Relaxed structures from a DFT study of SiFCH3 adsorbed on Si-terminated Mo3Si(110)

They can include metastable forms and reference structures, such as a clean host or a free molecule. Learned potentials proposed many of the starting structures, and made any amorphous part.

A slab (CFH3Mo48Si25), relaxed in rev-vdW-DF2 with the first 32 atoms held:
78
Lattice="11.9807 0 0 -3.9936 11.2955 0 0 0 22.5" pbc="T T F"
Si 5.99 0 6
Si 9.984 1.412 6
Si 1.997 2.824 6
Si 5.99 4.236 6
Si -1.997 5.648 6
Si 1.997 7.06 6
Si 5.99 8.472 6
Si -1.997 9.884 6
Mo 0.499 0.706 6.865
Mo 3.494 0.706 6.865
Mo -0.499 3.53 6.865
Mo 8.486 3.53 6.865
Mo 4.493 6.354 6.865
Mo 7.488 6.354 6.865
Mo 0.499 9.178 6.865
Mo 3.494 9.178 6.865
Mo 7.987 0.706 7.729
Mo 5.99 2.118 7.729
Mo 3.994 3.53 7.729
Mo 1.997 4.942 7.729
Mo 0 6.354 7.729
Mo -1.997 7.766 7.729
Mo 7.987 9.178 7.729
Mo 5.99 10.589 7.729
Mo 1.498 2.118 8.594
Mo 10.483 2.118 8.594
Mo 6.489 4.942 8.594
Mo 9.485 4.942 8.594
Mo 2.496 7.766 8.594
Mo 5.491 7.766 8.594
Mo -1.498 10.589 8.594
Mo 1.498 10.589 8.594
Si 0.01 0.008 9.44
Si 3.983 1.398 9.436
Si 7.994 2.834 9.433
Si -0.014 4.226 9.434
Si 3.998 5.66 9.44
Si 7.982 7.043 9.437
Si 0 8.472 9.43
Si 3.984 9.868 9.438
Mo 9.424 0.618 10.316
Mo 6.55 0.791 10.319
Mo 5.43 3.444 10.317
Mo 2.555 3.617 10.32
Mo 1.429 6.285 10.315
Mo -1.441 6.436 10.348
Mo -2.541 9.089 10.316
Mo 6.553 9.259 10.32
Mo 1.997 0.704 11.158
Mo -0.003 2.107 11.158
Mo 9.976 3.513 11.15
Mo 7.976 4.93 11.154
Mo 5.982 6.347 11.161
Mo 3.991 7.764 11.16
Mo 1.993 9.174 11.161
Mo 0 10.587 11.159
Mo 4.447 2.054 12.106
Mo 7.533 2.181 12.107
Mo 0.451 4.849 12.059
Mo 3.53 5.007 12.117
Mo 8.419 7.693 12.07
Mo 4.448 10.525 12.107
Mo 7.538 10.644 12.117
Mo -0.401 7.914 12.21
Si 6.036 0.063 12.685
Si 9.939 1.338 12.687
Si 2.04 2.881 12.688
Si 5.937 4.169 12.688
Si -1.978 5.658 12.708
Si 1.952 6.994 12.702
Si 6.03 8.532 12.69
Si -2.043 9.83 12.697
Si -1.023 7.104 14.46
H 0.661 5.477 15.326
F -2.246 7.762 15.332
C -0.116 6.111 15.776
H -0.82 5.48 16.337
H 0.363 6.804 16.485

A slab (CFH3Mo48Si25), relaxed in rev-vdW-DF2 with the first 32 atoms held:
78
Lattice="11.9807 0 0 -3.9936 11.2955 0 0 0 22.5" pbc="T T F"
Si 5.99 0 6
Si 9.984 1.412 6
Si 1.997 2.824 6
Si 5.99 4.236 6
Si -1.997 5.648 6
Si 1.997 7.06 6
Si 5.99 8.472 6
Si -1.997 9.884 6
Mo 0.499 0.706 6.865
Mo 3.494 0.706 6.865
Mo -0.499 3.53 6.865
Mo 8.486 3.53 6.865
Mo 4.493 6.354 6.865
Mo 7.488 6.354 6.865
Mo 0.499 9.178 6.865
Mo 3.494 9.178 6.865
Mo 7.987 0.706 7.729
Mo 5.99 2.118 7.729
Mo 3.994 3.53 7.729
Mo 1.997 4.942 7.729
Mo 0 6.354 7.729
Mo -1.997 7.766 7.729
Mo 7.987 9.178 7.729
Mo 5.99 10.589 7.729
Mo 1.498 2.118 8.594
Mo 10.483 2.118 8.594
Mo 6.489 4.942 8.594
Mo 9.485 4.942 8.594
Mo 2.496 7.766 8.594
Mo 5.491 7.766 8.594
Mo -1.498 10.589 8.594
Mo 1.498 10.589 8.594
Si 0.004 0.013 9.44
Si 3.988 1.395 9.436
Si 7.987 2.824 9.43
Si -0.01 4.22 9.438
Si 4.003 5.655 9.44
Si 7.977 7.046 9.435
Si 0.007 8.482 9.433
Si 3.98 9.874 9.434
Mo 9.416 0.638 10.316
Mo 6.546 0.789 10.348
Mo 5.446 3.442 10.316
Mo 2.559 3.612 10.32
Mo 1.437 6.266 10.316
Mo -1.437 6.439 10.319
Mo -2.558 9.092 10.317
Mo 6.548 9.265 10.32
Mo 1.988 0.7 11.161
Mo -0.003 2.116 11.16
Mo 9.981 3.527 11.161
Mo 7.987 4.94 11.159
Mo 5.99 6.353 11.157
Mo 3.99 7.755 11.159
Mo 1.988 9.161 11.15
Mo -0.011 10.577 11.154
Mo 4.425 2.044 12.07
Mo 0.455 4.877 12.107
Mo 3.544 4.996 12.117
Mo 8.441 7.702 12.106
Mo -0.454 7.829 12.107
Mo 4.444 10.497 12.059
Mo 7.523 10.655 12.117
Mo 7.587 2.267 12.21
Si 6.01 0.01 12.707
Si 9.939 1.346 12.702
Si 2.037 2.884 12.69
Si 5.944 4.183 12.696
Si -1.951 5.711 12.686
Si 1.952 6.986 12.687
Si 6.034 8.529 12.688
Si -2.051 9.817 12.688
Si 6.958 1.462 14.459
F 5.73 2.12 15.324
H 4.654 11.142 15.344
C 7.856 0.471 15.782
H 3.155 11.125 16.329
H 8.315 1.166 16.503

A slab (CFH3Mo48Si25), relaxed in rev-vdW-DF2 with the first 32 atoms held:
78
Lattice="11.9807 0 0 -3.9936 11.2955 0 0 0 22.5" pbc="T T F"
Si 5.99 0 6
Si 9.984 1.412 6
Si 1.997 2.824 6
Si 5.99 4.236 6
Si -1.997 5.648 6
Si 1.997 7.06 6
Si 5.99 8.472 6
Si -1.997 9.884 6
Mo 0.499 0.706 6.865
Mo 3.494 0.706 6.865
Mo -0.499 3.53 6.865
Mo 8.486 3.53 6.865
Mo 4.493 6.354 6.865
Mo 7.488 6.354 6.865
Mo 0.499 9.178 6.865
Mo 3.494 9.178 6.865
Mo 7.987 0.706 7.729
Mo 5.99 2.118 7.729
Mo 3.994 3.53 7.729
Mo 1.997 4.942 7.729
Mo 0 6.354 7.729
Mo -1.997 7.766 7.729
Mo 7.987 9.178 7.729
Mo 5.99 10.589 7.729
Mo 1.498 2.118 8.594
Mo 10.483 2.118 8.594
Mo 6.489 4.942 8.594
Mo 9.485 4.942 8.594
Mo 2.496 7.766 8.594
Mo 5.491 7.766 8.594
Mo -1.498 10.589 8.594
Mo 1.498 10.589 8.594
Si 0.009 0.017 9.434
Si 3.995 1.413 9.445
Si 7.997 2.839 9.435
Si -0.01 4.226 9.434
Si 4.002 5.658 9.433
Si 7.98 7.05 9.433
Si 0.001 8.476 9.441
Si 3.987 9.867 9.434
Mo 9.425 0.618 10.312
Mo 6.557 0.777 10.308
Mo 2.553 3.617 10.314
Mo 1.44 6.267 10.315
Mo -2.563 9.105 10.316
Mo 6.552 9.266 10.31
Mo 5.452 3.463 10.363
Mo -1.454 6.432 10.351
Mo 9.985 3.507 11.135
Mo 5.99 6.383 11.128
Mo 1.997 0.708 11.157
Mo 0.006 2.117 11.157
Mo 7.991 4.952 11.164
Mo 3.987 7.769 11.156
Mo 1.995 9.177 11.156
Mo 0 10.59 11.158
Mo 4.431 2.022 12.084
Mo 7.532 2.156 12.076
Mo 0.47 4.87 12.103
Mo 3.534 5.01 12.097
Mo 8.434 7.722 12.095
Mo -0.435 7.86 12.089
Mo 4.443 10.523 12.104
Mo 7.53 10.653 12.103
Si 6.034 0.058 12.69
Si 9.943 1.339 12.679
Si 2.048 2.886 12.691
Si -1.899 5.691 12.726
Si 1.951 6.995 12.689
Si 6.019 8.553 12.675
Si -2.043 9.825 12.692
Si 5.911 4.183 12.769
Si 7.918 5.066 13.811
F 7.537 6.475 14.586
H 8.766 2.97 14.888
C 8.418 3.95 15.246
H 9.22 4.425 15.829
H 7.545 3.797 15.898

A slab (CFH3Mo48Si25), relaxed in rev-vdW-DF2 with the first 32 atoms held:
78
Lattice="11.9807 0 0 -3.9936 11.2955 0 0 0 22.5" pbc="T T F"
Si 5.99 0 6
Si 9.984 1.412 6
Si 1.997 2.824 6
Si 5.99 4.236 6
Si -1.997 5.648 6
Si 1.997 7.06 6
Si 5.99 8.472 6
Si -1.997 9.884 6
Mo 0.499 0.706 6.865
Mo 3.494 0.706 6.865
Mo -0.499 3.53 6.865
Mo 8.486 3.53 6.865
Mo 4.493 6.354 6.865
Mo 7.488 6.354 6.865
Mo 0.499 9.178 6.865
Mo 3.494 9.178 6.865
Mo 7.987 0.706 7.729
Mo 5.99 2.118 7.729
Mo 3.994 3.53 7.729
Mo 1.997 4.942 7.729
Mo 0 6.354 7.729
Mo -1.997 7.766 7.729
Mo 7.987 9.178 7.729
Mo 5.99 10.589 7.729
Mo 1.498 2.118 8.594
Mo 10.483 2.118 8.594
Mo 6.489 4.942 8.594
Mo 9.485 4.942 8.594
Mo 2.496 7.766 8.594
Mo 5.491 7.766 8.594
Mo -1.498 10.589 8.594
Mo 1.498 10.589 8.594
Si 0.005 0.005 9.436
Si 3.983 1.4 9.435
Si 8.002 2.831 9.444
Si -0.009 4.228 9.432
Si 4.004 5.663 9.433
Si 7.98 7.045 9.437
Si 0.003 8.487 9.44
Si 3.992 9.882 9.439
Mo 6.545 0.796 10.315
Mo 5.433 3.445 10.316
Mo 2.562 3.622 10.318
Mo 1.435 6.271 10.318
Mo -1.438 6.441 10.32
Mo -2.57 9.112 10.319
Mo 6.55 9.248 10.299
Mo 9.461 0.626 10.352
Mo 0.014 2.136 11.134
Mo 2.002 0.717 11.158
Mo 9.996 3.542 11.16
Mo 7.986 4.937 11.161
Mo 5.985 6.351 11.161
Mo 3.992 7.759 11.158
Mo 1.988 9.172 11.156
Mo -0.005 10.589 11.164
Mo 4.412 10.472 12.049
Mo 4.447 2.056 12.108
Mo 7.52 2.174 12.111
Mo 0.454 4.88 12.111
Mo 3.539 5.007 12.104
Mo 8.428 7.688 12.083
Mo -0.465 7.835 12.113
Mo 7.582 10.716 12.181
Si 6.034 0.06 12.688
Si 9.923 1.397 12.741
Si 2.036 2.886 12.687
Si 5.946 4.17 12.689
Si -1.956 5.715 12.689
Si 1.944 6.996 12.686
Si 6.056 8.564 12.68
Si -2.055 9.823 12.707
Si 11.117 0.039 14.504
F 0.192 0.979 15.315
H 5.035 10.322 15.431
C 5.945 10.771 15.849
H 9.666 0.323 16.495
H 6.449 10.015 16.474

A slab (CFH3Mo48Si25), relaxed in rev-vdW-DF2 with the first 32 atoms held:
78
Lattice="11.9807 0 0 -3.9936 11.2955 0 0 0 22.5" pbc="T T F"
Si 5.99 0 6
Si 9.984 1.412 6
Si 1.997 2.824 6
Si 5.99 4.236 6
Si -1.997 5.648 6
Si 1.997 7.06 6
Si 5.99 8.472 6
Si -1.997 9.884 6
Mo 0.499 0.706 6.865
Mo 3.494 0.706 6.865
Mo -0.499 3.53 6.865
Mo 8.486 3.53 6.865
Mo 4.493 6.354 6.865
Mo 7.488 6.354 6.865
Mo 0.499 9.178 6.865
Mo 3.494 9.178 6.865
Mo 7.987 0.706 7.729
Mo 5.99 2.118 7.729
Mo 3.994 3.53 7.729
Mo 1.997 4.942 7.729
Mo 0 6.354 7.729
Mo -1.997 7.766 7.729
Mo 7.987 9.178 7.729
Mo 5.99 10.589 7.729
Mo 1.498 2.118 8.594
Mo 10.483 2.118 8.594
Mo 6.489 4.942 8.594
Mo 9.485 4.942 8.594
Mo 2.496 7.766 8.594
Mo 5.491 7.766 8.594
Mo -1.498 10.589 8.594
Mo 1.498 10.589 8.594
Si 0 0 9.43
Si 3.984 1.398 9.436
Si 7.998 2.832 9.44
Si -0.011 4.221 9.438
Si 4.001 5.658 9.433
Si 7.973 7.049 9.437
Si 0.004 8.483 9.44
Si 3.989 9.868 9.434
Mo 9.443 0.619 10.316
Mo 6.552 0.791 10.32
Mo 5.431 3.443 10.317
Mo 2.556 3.615 10.319
Mo 1.435 6.267 10.316
Mo -1.442 6.441 10.32
Mo -2.565 9.106 10.316
Mo 6.549 9.259 10.348
Mo 1.995 0.705 11.159
Mo -0.002 2.114 11.161
Mo 9.983 3.526 11.16
Mo 7.984 4.931 11.161
Mo 5.983 6.34 11.154
Mo 3.981 7.752 11.15
Mo 1.987 9.171 11.158
Mo -0.001 10.589 11.158
Mo 4.448 2.053 12.106
Mo 7.538 2.173 12.117
Mo 0.453 4.878 12.107
Mo 3.539 5.006 12.107
Mo 8.44 7.678 12.07
Mo -0.465 7.831 12.117
Mo 4.422 10.513 12.059
Mo 7.595 10.732 12.211
Si 6.03 0.06 12.688
Si 9.937 1.348 12.702
Si 2.041 2.888 12.685
Si 5.946 4.163 12.688
Si -1.953 5.705 12.689
Si 1.942 6.992 12.687
Si 5.994 8.494 12.707
Si -2.031 9.822 12.697
Si 7.039 9.876 14.461
F 8.067 8.941 15.331
H 4.947 10.928 15.337
C 5.802 10.397 15.779
H 5.439 9.519 16.333
H 6.3 11.07 16.495
